Relaxed structures from a DFT study of the reaction SiCl2(g) + H* → SiHCl2* (insertion in a surface bond) at a surface Si atom on H-covered Si(001)-2×1, with one C atom just under the site

They can include metastable forms and reference structures, such as a clean host or a free molecule. Learned potentials proposed many of the starting structures, and made any amorphous part.

A slab (CCl2H48Si112), relaxed in r2SCAN+rVV10 with the first 64 atoms held:
163
Lattice="15.3748 0 0 0 15.3748 0 0 0 25" pbc="T T F"
H 1.922 0.789 6
H 5.766 0.789 6
H 9.609 0.789 6
H 13.453 0.789 6
H 1.922 3.055 6
H 5.766 3.055 6
H 9.609 3.055 6
H 13.453 3.055 6
H 1.922 4.633 6
H 5.766 4.633 6
H 9.609 4.633 6
H 13.453 4.633 6
H 1.922 6.899 6
H 5.766 6.899 6
H 9.609 6.899 6
H 13.453 6.899 6
H 1.922 8.476 6
H 5.766 8.476 6
H 9.609 8.476 6
H 13.453 8.476 6
H 1.922 10.742 6
H 5.766 10.742 6
H 9.609 10.742 6
H 13.453 10.742 6
H 1.922 12.32 6
H 5.766 12.32 6
H 9.609 12.32 6
H 13.453 12.32 6
H 1.922 14.586 6
H 5.766 14.586 6
H 9.609 14.586 6
H 13.453 14.586 6
Si 1.922 1.922 6.968
Si 5.766 1.922 6.968
Si 9.609 1.922 6.968
Si 13.453 1.922 6.968
Si 1.922 5.766 6.968
Si 5.766 5.766 6.968
Si 9.609 5.766 6.968
Si 13.453 5.766 6.968
Si 1.922 9.609 6.968
Si 5.766 9.609 6.968
Si 9.609 9.609 6.968
Si 13.453 9.609 6.968
Si 1.922 13.453 6.968
Si 5.766 13.453 6.968
Si 9.609 13.453 6.968
Si 13.453 13.453 6.968
Si 0 1.922 8.327
Si 3.844 1.922 8.327
Si 7.687 1.922 8.327
Si 11.531 1.922 8.327
Si 0 5.766 8.327
Si 3.844 5.766 8.327
Si 7.687 5.766 8.327
Si 11.531 5.766 8.327
Si 0 9.609 8.327
Si 3.844 9.609 8.327
Si 7.687 9.609 8.327
Si 11.531 9.609 8.327
Si 0 13.453 8.327
Si 3.844 13.453 8.327
Si 7.687 13.453 8.327
Si 11.531 13.453 8.327
Si 11.56 0.001 9.689
Si 15.329 0.002 9.691
Si 7.655 3.835 9.663
Si 15.361 3.846 9.687
Si 3.901 3.856 9.693
Si 11.567 3.853 9.688
Si 3.901 7.675 9.695
Si 7.655 7.697 9.665
Si 11.565 7.678 9.691
Si 15.361 7.685 9.688
Si 3.862 11.534 9.678
Si 7.644 11.533 9.68
Si 11.556 11.53 9.691
Si 15.328 11.529 9.692
Si 3.863 15.372 9.678
Si 7.646 15.372 9.678
Si 9.593 3.847 10.942
Si 9.591 7.679 10.947
Si 1.912 0 10.959
Si 1.948 3.851 10.964
Si 1.948 7.68 10.967
Si 1.911 11.529 10.96
Si 9.593 11.537 10.958
Si 9.597 15.367 10.953
Si 13.44 0.009 11.148
Si 13.465 3.839 11.118
Si 5.807 3.866 11.138
Si 5.808 7.665 11.14
Si 13.464 7.69 11.119
Si 5.75 11.541 11.109
Si 13.437 11.524 11.148
Si 5.753 15.364 11.107
Si 9.584 1.923 12.248
Si 1.917 1.924 12.272
Si 2.043 5.764 12.293
Si 9.46 5.76 12.275
Si 1.918 9.607 12.277
Si 9.577 9.604 12.256
Si 1.908 13.452 12.274
Si 9.592 13.455 12.282
Si 5.743 1.914 12.483
Si 13.484 5.763 12.499
Si 5.732 9.617 12.488
Si 5.751 13.453 12.521
Si 13.434 13.454 12.546
Si 13.434 1.943 12.554
Si 6.095 5.765 12.583
Si 13.43 9.589 12.553
C 7.901 5.762 13.466
Si 7.751 2.026 13.711
Si 0.17 5.761 13.747
Si 11.398 5.76 13.676
Si 7.734 9.533 13.725
Si 0.113 1.935 13.778
Si 3.737 1.92 13.753
Si 11.367 1.956 13.772
Si 3.925 5.766 13.79
Si 0.108 9.597 13.776
Si 3.732 9.609 13.768
Si 11.365 9.578 13.777
Si 0.1 13.452 13.775
Si 3.723 13.45 13.764
Si 7.776 13.46 13.772
Si 11.394 13.455 13.787
Si 8.297 7.347 14.525
Si 8.266 4.197 14.606
Si 10.66 3.92 14.903
Si 10.676 7.604 14.907
Si 0.719 0.004 14.987
Si 3.128 0.002 14.98
Si 10.772 0.025 14.987
Si 8.364 0.078 14.974
Si 0.776 3.855 14.984
Si 3.192 3.853 14.981
Si 0.761 7.673 14.976
Si 3.172 7.672 14.984
Si 0.717 11.526 14.99
Si 3.127 11.529 14.991
Si 8.37 11.479 14.987
Si 10.775 11.513 14.989
H 7.609 4.424 15.928
H 7.555 7.059 15.858
H 11.028 3.948 16.348
H 0.19 0.006 16.383
H 3.667 0.003 16.372
H 11.293 0.036 16.385
H 7.829 0.065 16.368
H 3.71 3.8 16.38
H 0.252 3.872 16.382
H 10.997 7.574 16.363
H 0.238 7.654 16.375
H 3.649 7.712 16.394
H 0.183 11.526 16.384
H 3.665 11.534 16.382
H 7.847 11.522 16.379
H 11.299 11.502 16.386
Cl 6.227 9.15 17.271
Si 6.547 7.059 17.411
Cl 8.29 6.991 18.59

A slab (CCl2H48Si112), relaxed in r2SCAN+rVV10 with the first 64 atoms held:
163
Lattice="15.3748 0 0 0 15.3748 0 0 0 25" pbc="T T F"
H 1.922 0.789 6
H 5.766 0.789 6
H 9.609 0.789 6
H 13.453 0.789 6
H 1.922 3.055 6
H 5.766 3.055 6
H 9.609 3.055 6
H 13.453 3.055 6
H 1.922 4.633 6
H 5.766 4.633 6
H 9.609 4.633 6
H 13.453 4.633 6
H 1.922 6.899 6
H 5.766 6.899 6
H 9.609 6.899 6
H 13.453 6.899 6
H 1.922 8.476 6
H 5.766 8.476 6
H 9.609 8.476 6
H 13.453 8.476 6
H 1.922 10.742 6
H 5.766 10.742 6
H 9.609 10.742 6
H 13.453 10.742 6
H 1.922 12.32 6
H 5.766 12.32 6
H 9.609 12.32 6
H 13.453 12.32 6
H 1.922 14.586 6
H 5.766 14.586 6
H 9.609 14.586 6
H 13.453 14.586 6
Si 1.922 1.922 6.968
Si 5.766 1.922 6.968
Si 9.609 1.922 6.968
Si 13.453 1.922 6.968
Si 1.922 5.766 6.968
Si 5.766 5.766 6.968
Si 9.609 5.766 6.968
Si 13.453 5.766 6.968
Si 1.922 9.609 6.968
Si 5.766 9.609 6.968
Si 9.609 9.609 6.968
Si 13.453 9.609 6.968
Si 1.922 13.453 6.968
Si 5.766 13.453 6.968
Si 9.609 13.453 6.968
Si 13.453 13.453 6.968
Si 0 1.922 8.327
Si 3.844 1.922 8.327
Si 7.687 1.922 8.327
Si 11.531 1.922 8.327
Si 0 5.766 8.327
Si 3.844 5.766 8.327
Si 7.687 5.766 8.327
Si 11.531 5.766 8.327
Si 0 9.609 8.327
Si 3.844 9.609 8.327
Si 7.687 9.609 8.327
Si 11.531 9.609 8.327
Si 0 13.453 8.327
Si 3.844 13.453 8.327
Si 7.687 13.453 8.327
Si 11.531 13.453 8.327
Si 11.56 0 9.688
Si 15.33 0.001 9.689
Si 7.653 3.836 9.665
Si 15.363 3.846 9.686
Si 3.902 3.856 9.695
Si 11.564 3.853 9.689
Si 3.902 7.675 9.696
Si 7.654 7.696 9.667
Si 11.564 7.678 9.691
Si 15.363 7.685 9.687
Si 3.863 11.533 9.679
Si 7.643 11.533 9.679
Si 11.555 11.53 9.69
Si 15.329 11.53 9.689
Si 3.864 15.372 9.678
Si 7.646 15.372 9.678
Si 9.59 3.849 10.945
Si 1.912 0 10.957
Si 1.949 3.853 10.965
Si 1.949 7.679 10.968
Si 9.589 7.677 10.95
Si 1.911 11.53 10.957
Si 9.591 11.537 10.958
Si 9.597 15.367 10.951
Si 13.44 0.008 11.144
Si 13.465 3.837 11.111
Si 5.808 3.87 11.145
Si 5.808 7.663 11.147
Si 13.465 7.69 11.115
Si 5.751 11.539 11.113
Si 13.437 11.527 11.141
Si 5.753 15.365 11.109
Si 9.585 1.922 12.246
Si 1.917 1.923 12.269
Si 2.045 5.764 12.297
Si 9.458 5.761 12.284
Si 1.917 9.61 12.273
Si 9.575 9.604 12.257
Si 1.909 13.452 12.273
Si 9.592 13.455 12.281
Si 5.744 1.915 12.486
Si 13.435 1.941 12.548
Si 13.488 5.76 12.489
Si 5.732 9.615 12.495
Si 13.434 9.594 12.54
Si 5.752 13.453 12.523
Si 13.436 13.455 12.542
Si 6.092 5.766 12.6
C 7.902 5.762 13.491
Si 7.753 2.025 13.712
Si 0.166 5.759 13.74
Si 11.408 5.755 13.668
Si 7.736 9.532 13.734
Si 0.112 1.934 13.774
Si 3.735 1.921 13.752
Si 11.371 1.953 13.766
Si 3.92 5.769 13.808
Si 0.104 9.601 13.768
Si 3.727 9.608 13.768
Si 11.375 9.585 13.763
Si 0.1 13.453 13.773
Si 3.722 13.451 13.764
Si 7.777 13.46 13.774
Si 11.397 13.457 13.783
Si 8.317 7.35 14.54
Si 8.277 4.188 14.615
Si 10.672 3.917 14.897
Si 10.698 7.61 14.882
Si 0.717 0.005 14.985
Si 3.126 0.003 14.979
Si 10.775 0.025 14.984
Si 8.367 0.078 14.975
Si 3.183 3.849 14.985
Si 0.769 3.854 14.98
Si 0.745 7.674 14.965
Si 3.151 7.68 14.988
Si 0.713 11.526 14.986
Si 3.123 11.529 14.989
Si 8.377 11.479 14.987
Si 10.782 11.513 14.983
H 7.641 4.399 15.945
H 7.765 7.118 15.979
H 11.045 3.947 16.342
H 11.012 7.581 16.341
H 0.187 0.007 16.381
H 3.665 0.005 16.372
H 11.299 0.036 16.382
H 7.834 0.065 16.369
H 3.686 3.775 16.387
H 0.239 3.87 16.376
H 0.217 7.659 16.362
H 3.594 7.742 16.403
H 0.178 11.524 16.38
H 3.658 11.535 16.382
H 7.861 11.514 16.383
H 11.308 11.5 16.38
Cl 6.08 9.148 17.149
Cl 5.618 5.933 17.515
Si 7.125 7.396 17.732

A slab (CCl2H48Si112), relaxed in r2SCAN+rVV10 with the first 64 atoms held:
163
Lattice="15.3748 0 0 0 15.3748 0 0 0 25" pbc="T T F"
H 1.922 0.789 6
H 5.766 0.789 6
H 9.609 0.789 6
H 13.453 0.789 6
H 1.922 3.055 6
H 5.766 3.055 6
H 9.609 3.055 6
H 13.453 3.055 6
H 1.922 4.633 6
H 5.766 4.633 6
H 9.609 4.633 6
H 13.453 4.633 6
H 1.922 6.899 6
H 5.766 6.899 6
H 9.609 6.899 6
H 13.453 6.899 6
H 1.922 8.476 6
H 5.766 8.476 6
H 9.609 8.476 6
H 13.453 8.476 6
H 1.922 10.742 6
H 5.766 10.742 6
H 9.609 10.742 6
H 13.453 10.742 6
H 1.922 12.32 6
H 5.766 12.32 6
H 9.609 12.32 6
H 13.453 12.32 6
H 1.922 14.586 6
H 5.766 14.586 6
H 9.609 14.586 6
H 13.453 14.586 6
Si 1.922 1.922 6.968
Si 5.766 1.922 6.968
Si 9.609 1.922 6.968
Si 13.453 1.922 6.968
Si 1.922 5.766 6.968
Si 5.766 5.766 6.968
Si 9.609 5.766 6.968
Si 13.453 5.766 6.968
Si 1.922 9.609 6.968
Si 5.766 9.609 6.968
Si 9.609 9.609 6.968
Si 13.453 9.609 6.968
Si 1.922 13.453 6.968
Si 5.766 13.453 6.968
Si 9.609 13.453 6.968
Si 13.453 13.453 6.968
Si 0 1.922 8.327
Si 3.844 1.922 8.327
Si 7.687 1.922 8.327
Si 11.531 1.922 8.327
Si 0 5.766 8.327
Si 3.844 5.766 8.327
Si 7.687 5.766 8.327
Si 11.531 5.766 8.327
Si 0 9.609 8.327
Si 3.844 9.609 8.327
Si 7.687 9.609 8.327
Si 11.531 9.609 8.327
Si 0 13.453 8.327
Si 3.844 13.453 8.327
Si 7.687 13.453 8.327
Si 11.531 13.453 8.327
Si 11.558 0 9.689
Si 15.327 0.002 9.691
Si 7.654 3.835 9.662
Si 15.362 3.845 9.685
Si 3.901 3.856 9.693
Si 11.565 3.854 9.69
Si 3.902 7.675 9.694
Si 7.657 7.697 9.666
Si 11.563 7.677 9.693
Si 15.36 7.685 9.688
Si 3.864 11.533 9.679
Si 7.648 11.533 9.679
Si 11.559 11.53 9.691
Si 15.328 11.529 9.691
Si 3.862 15.372 9.677
Si 7.644 15.373 9.676
Si 9.589 3.853 10.944
Si 1.91 0 10.958
Si 1.948 3.85 10.963
Si 1.948 7.68 10.964
Si 9.59 7.681 10.955
Si 1.912 11.53 10.958
Si 9.597 11.54 10.959
Si 9.593 15.369 10.951
Si 13.438 0.008 11.148
Si 13.468 3.836 11.114
Si 5.807 3.866 11.138
Si 5.81 7.663 11.141
Si 13.463 7.691 11.121
Si 5.754 11.541 11.108
Si 13.439 11.523 11.149
Si 5.751 15.365 11.105
Si 9.582 1.925 12.246
Si 1.915 1.923 12.271
Si 2.04 5.765 12.291
Si 9.437 5.763 12.283
Si 1.918 9.607 12.273
Si 9.587 9.611 12.261
Si 1.905 13.452 12.274
Si 9.583 13.458 12.281
Si 5.743 1.913 12.481
Si 13.495 5.76 12.493
Si 5.748 9.617 12.485
Si 5.751 13.455 12.518
Si 13.431 13.454 12.547
Si 13.431 1.943 12.555
Si 6.096 5.762 12.587
Si 13.438 9.589 12.558
C 7.892 5.761 13.487
Si 11.401 5.731 13.647
Si 7.75 2.023 13.71
Si 7.752 9.517 13.724
Si 0.112 1.935 13.778
Si 3.737 1.919 13.751
Si 11.363 1.956 13.772
Si 0.176 5.764 13.753
Si 3.924 5.764 13.781
Si 0.116 9.595 13.782
Si 3.739 9.611 13.753
Si 11.378 9.601 13.792
Si 0.098 13.452 13.777
Si 3.723 13.453 13.759
Si 7.768 13.455 13.777
Si 11.386 13.456 13.779
Si 8.254 4.191 14.613
Si 8.24 7.333 14.606
Si 10.642 7.598 14.821
Si 10.651 3.918 14.906
Si 0.717 0.004 14.988
Si 3.127 0.002 14.979
Si 10.768 0.023 14.984
Si 8.36 0.075 14.972
Si 0.775 3.853 14.985
Si 3.191 3.853 14.976
Si 0.776 7.674 14.987
Si 3.192 7.676 14.977
Si 0.718 11.527 14.992
Si 3.128 11.528 14.98
Si 8.356 11.467 14.99
Si 10.759 11.531 15.006
H 7.598 4.403 15.935
H 7.62 7.121 15.944
H 11.039 3.962 16.346
H 11.105 7.43 16.271
H 0.19 0.007 16.384
H 3.668 0.002 16.37
H 11.291 0.031 16.382
H 7.828 0.068 16.367
H 3.711 3.803 16.374
H 0.253 3.87 16.383
H 0.253 7.657 16.385
H 3.712 7.724 16.375
H 0.19 11.524 16.388
H 3.671 11.53 16.371
H 7.81 11.486 16.377
H 11.299 11.573 16.393
Si 10.118 8.766 17.363
Cl 11.997 9.216 18.194
Cl 9.478 7.177 18.576
